Relaxed structures: P-43m Cu3NbS4(100) on P4/nmm BiOBr(001)

2 cells of Cu3NbS4(100) on 4 of BiOBr(001), with [011] along [100]; the film is strained by +1.9% and +1.9% in the plane and −0.4% along its normal. The learned potential PET-MAD placed the film on the substrate, for up to three pairs of terminations. DFT then relaxed up to 6 Å on each side of the interface, with the rest of the substrate held and the rest of the film rigid, and the same atoms of each slab alone.

The interface (24 Bi, 24 Br, 24 Cu, 8 Nb, 24 O and 32 S atoms), relaxed in r2SCAN+rVV10:
136
Lattice="7.8514 0 0 0 7.8514 0 0 0 57.6" pbc="T T F"
Br 1.959 0.004 6.507
Br 5.885 0.004 6.507
Br 1.959 3.93 6.507
Br 5.885 3.93 6.507
Bi 3.92 1.962 8.1
Bi 7.846 1.962 8.1
Bi 3.92 5.888 8.1
Bi 7.846 5.888 8.1
O 3.923 0.003 9.342
O 7.849 0.003 9.342
O 1.96 1.964 9.342
O 5.886 1.964 9.342
O 3.923 3.929 9.342
O 7.849 3.929 9.342
O 1.96 5.89 9.342
O 5.886 5.89 9.342
Bi 1.96 0.003 10.587
Bi 5.886 0.003 10.587
Bi 1.96 3.929 10.587
Bi 5.886 3.929 10.587
Br 0 1.963 12.128
Br 3.926 1.963 12.128
Br 0 5.889 12.128
Br 3.926 5.889 12.128
Br 1.963 0 14.681
Br 5.889 0 14.681
Br 1.963 3.926 14.681
Br 5.889 3.926 14.681
Bi 0 1.963 16.229
Bi 3.926 1.963 16.229
Bi 0 5.889 16.229
Bi 3.926 5.889 16.229
O 0 0 17.478
O 3.926 0 17.478
O 1.963 1.963 17.478
O 5.889 1.963 17.478
O 0 3.926 17.478
O 3.926 3.926 17.478
O 1.963 5.889 17.478
O 5.889 5.889 17.478
Bi 1.963 0 18.726
Bi 5.889 0 18.726
Bi 1.963 3.926 18.726
Bi 5.889 3.926 18.726
Br 0 1.963 20.274
Br 3.926 1.963 20.274
Br 0 5.889 20.274
Br 3.926 5.889 20.274
Br 1.963 0 22.827
Br 5.889 0 22.827
Br 1.963 3.926 22.827
Br 5.889 3.926 22.827
Bi 7.851 1.965 24.346
Bi 7.851 5.887 24.347
Bi 3.925 1.966 24.399
Bi 3.925 5.886 24.399
O 0 0.001 25.598
O 3.925 0 25.626
O 1.949 1.966 25.616
O 5.901 1.966 25.616
O -0.001 3.925 25.603
O 3.925 3.926 25.646
O 1.95 5.886 25.616
O 5.9 5.886 25.616
Bi 1.927 0 26.849
Bi 5.924 0 26.849
Bi 1.921 3.926 26.864
Bi 5.93 3.926 26.864
Br 7.851 1.943 28.415
Br 3.925 1.998 28.413
Br 3.925 5.854 28.413
Br 7.851 5.91 28.416
Cu 3.921 0.001 29.848
S 2.019 0 31.126
S 5.822 0 31.127
S 1.985 3.926 31.099
S 5.856 3.926 31.099
Nb 7.846 3.926 32.262
Cu 2.001 2.015 32.417
Cu 5.839 2.015 32.418
Cu 2.002 5.837 32.417
Cu 5.839 5.837 32.417
Nb 3.92 0 32.463
S 7.846 2.057 33.651
S 7.846 5.795 33.651
S 3.92 1.908 33.763
S 3.92 5.944 33.763
Cu 7.846 3.927 35.038
Cu 3.92 0.001 35.121
S 5.814 0.005 36.473
S 1.889 3.931 36.473
S 5.952 3.923 36.475
S 2.027 7.848 36.475
Cu 1.961 1.963 37.791
Cu 5.88 1.962 37.802
Nb 7.846 3.923 37.795
Cu 1.954 5.888 37.802
Cu 5.887 5.889 37.791
Nb 3.921 7.849 37.795
S 3.913 1.893 39.116
S 7.849 2.028 39.114
S 7.839 5.819 39.116
S 3.923 5.954 39.114
Cu 7.843 3.923 40.505
Cu 3.918 7.849 40.505
S 5.814 0.005 41.897
S 1.889 3.931 41.897
S 5.952 3.923 41.898
S 2.027 7.848 41.898
Cu 1.961 1.963 43.214
Cu 5.88 1.962 43.225
Nb 7.846 3.923 43.218
Cu 1.954 5.888 43.225
Cu 5.887 5.889 43.214
Nb 3.921 7.849 43.218
S 3.913 1.893 44.539
S 7.849 2.028 44.537
S 7.839 5.819 44.539
S 3.923 5.954 44.537
Cu 7.836 3.923 45.892
Cu 3.913 7.85 45.967
S 1.881 3.926 47.256
S 5.948 3.925 47.26
S 2.044 0.001 47.365
S 5.787 7.85 47.363
Cu 2.005 2.01 48.595
Cu 5.834 2.003 48.599
Nb 7.842 3.926 48.565
Cu 2.005 5.843 48.599
Cu 5.831 5.846 48.596
Nb 3.916 0 48.75
S 3.915 1.985 49.899
S 7.843 2.015 49.922
S 7.838 5.843 49.915
S 3.915 5.867 49.902
Cu 7.829 3.931 51.083

The strained slab of P-43m Cu3NbS4(100) alone (24 Cu, 8 Nb and 32 S atoms), relaxed in r2SCAN+rVV10:
64
Lattice="7.8514 0 0 0 7.8514 0 0 0 34.56" pbc="T T F"
Cu 3.916 0.001 6.703
S 2.011 0.003 7.86
S 5.822 0.003 7.86
S 1.978 3.929 7.886
S 5.853 3.93 7.887
Nb 7.841 3.93 9.04
Nb 3.916 0.004 9.232
Cu 2 2.019 9.196
Cu 5.831 2.021 9.198
Cu 2.001 5.838 9.198
Cu 5.832 5.839 9.198
S 7.841 2.053 10.428
S 7.841 5.807 10.427
S 3.914 1.907 10.533
S 3.916 5.953 10.535
Cu 7.841 3.93 11.813
Cu 3.915 0.006 11.89
S 2.022 0.001 13.248
S 5.809 0.009 13.247
S 1.884 3.935 13.247
S 5.947 3.927 13.248
Nb 3.915 0.002 14.568
Cu 1.956 1.967 14.564
Cu 5.875 1.966 14.575
Nb 7.841 3.927 14.568
Cu 1.949 5.892 14.575
Cu 5.882 5.893 14.564
S 3.908 1.897 15.889
S 7.844 2.032 15.887
S 7.834 5.823 15.889
S 3.918 5.958 15.887
Cu 3.913 0.002 17.279
Cu 7.838 3.928 17.279
S 2.022 0.001 18.672
S 5.809 0.009 18.67
S 1.884 3.935 18.67
S 5.947 3.927 18.672
Nb 3.915 0.002 19.991
Cu 1.956 1.967 19.987
Cu 5.875 1.966 19.998
Nb 7.841 3.927 19.991
Cu 1.949 5.892 19.998
Cu 5.882 5.893 19.987
S 3.908 1.897 21.313
S 7.844 2.032 21.31
S 7.834 5.823 21.313
S 3.918 5.958 21.31
Cu 3.908 0.003 22.74
Cu 7.831 3.927 22.665
S 1.876 3.93 24.03
S 5.943 3.929 24.034
S 2.039 0.005 24.138
S 5.782 0.003 24.136
Nb 7.837 3.93 25.338
Cu 2 2.014 25.368
Cu 5.829 2.007 25.372
Cu 1.999 5.847 25.372
Cu 5.826 5.85 25.369
Nb 3.911 0.004 25.523
S 3.91 1.99 26.672
S 7.838 2.019 26.695
S 7.833 5.847 26.688
S 3.909 5.871 26.676
Cu 7.824 3.935 27.857
